Relaxed point defects in Na3MnO4 (Pmn21)

Each is one defect in a periodic cell, named by the atoms that it adds and removes. Nearby atoms may have rearranged, and its site needn't be the most stable one. Unless it was free, the lattice is the bulk crystal's, which may come from another functional.

One interstitial He atom (HeMn2Na6O8, net moment 4 μB), relaxed in r2SCAN with the lattice free:
17
Lattice="0 0.0469 -5.4752 0 -6.108 0.0503 -7.0048 0 0" pbc="T T T"
O -3.526 -0.515 -5.097
O -4.925 -4.208 -4.991
O -2.127 -4.208 -4.991
O -0.024 -1.146 -4.542
Mn -0.024 -1.075 -2.857
Na -3.526 -0.881 -2.779
Na -5.322 -4.105 -2.742
Na -1.73 -4.105 -2.742
O -0.024 -5.561 -2.314
O -5.62 -1.859 -2.315
O -1.432 -1.859 -2.315
O -3.526 -4.965 -1.752
He -0.024 -3.325 -0.787
Mn -3.526 -5.045 -0.065
Na -0.024 -5.296 0.029
Na -5.21 -2.025 -0.033
Na -1.842 -2.025 -0.033
